Relaxed structures: CdZr3C2

In CdZr3C2, every Cd atom was replaced by Zn, Ag or In. Each began in the structure of CdZr3C2, and the atoms and the lattice relaxed within its symmetry.

CdZr3C2 (P63/mmc), relaxed in PBEsol (GPAW):
{"group": "P6_3/mmc", "cell": {"a": 3.31, "c": 20.335}, "sites": [["C", "4f", "1/3", "2/3", 0.5689], ["Cd", "2b", 0, 0, 0.25], ["Zr", "2a", 0, 0, 0], ["Zr", "4f", "1/3", "2/3", 0.1259]]}

ZnZr3C2 (P63/mmc), relaxed in PBEsol (GPAW):
{"group": "P6_3/mmc", "cell": {"a": 3.301, "c": 19.471}, "sites": [["C", "4f", "1/3", "2/3", 0.572], ["Zn", "2b", 0, 0, 0.25], ["Zr", "2a", 0, 0, 0], ["Zr", "4f", "1/3", "2/3", 0.1325]]}

AgZr3C2 (P63/mmc), relaxed in PBEsol (GPAW):
{"group": "P6_3/mmc", "cell": {"a": 3.291, "c": 19.776}, "sites": [["Ag", "2b", 0, 0, 0.25], ["C", "4f", "1/3", "2/3", 0.5709], ["Zr", "2a", 0, 0, 0], ["Zr", "4f", "1/3", "2/3", 0.1307]]}

InZr3C2 (P63/mmc), relaxed in PBEsol (GPAW):
{"group": "P6_3/mmc", "cell": {"a": 3.328, "c": 20.169}, "sites": [["C", "4f", "1/3", "2/3", 0.5693], ["In", "2b", 0, 0, 0.25], ["Zr", "2a", 0, 0, 0], ["Zr", "4f", "1/3", "2/3", 0.1264]]}

AgZr3C2 (P63/mmc), held on the lattice of CdZr3C2, relaxed in r2SCAN (VASP):
{"group": "P6_3/mmc", "cell": {"a": 3.346, "c": 20.625}, "sites": [["Ag", "2b", 0, 0, 0.25], ["C", "4f", "1/3", "2/3", 0.5696], ["Zr", "2a", 0, 0, 0], ["Zr", "4f", "1/3", "2/3", 0.1272]]}

AgZr3C2 (P63/mmc), held on the lattice of CdZr3C2, relaxed in PBEsol (GPAW):
{"group": "P6_3/mmc", "cell": {"a": 3.31, "c": 20.335}, "sites": [["Ag", "2b", 0, 0, 0.25], ["C", "4f", "1/3", "2/3", 0.5697], ["Zr", "2a", 0, 0, 0], ["Zr", "4f", "1/3", "2/3", 0.1279]]}
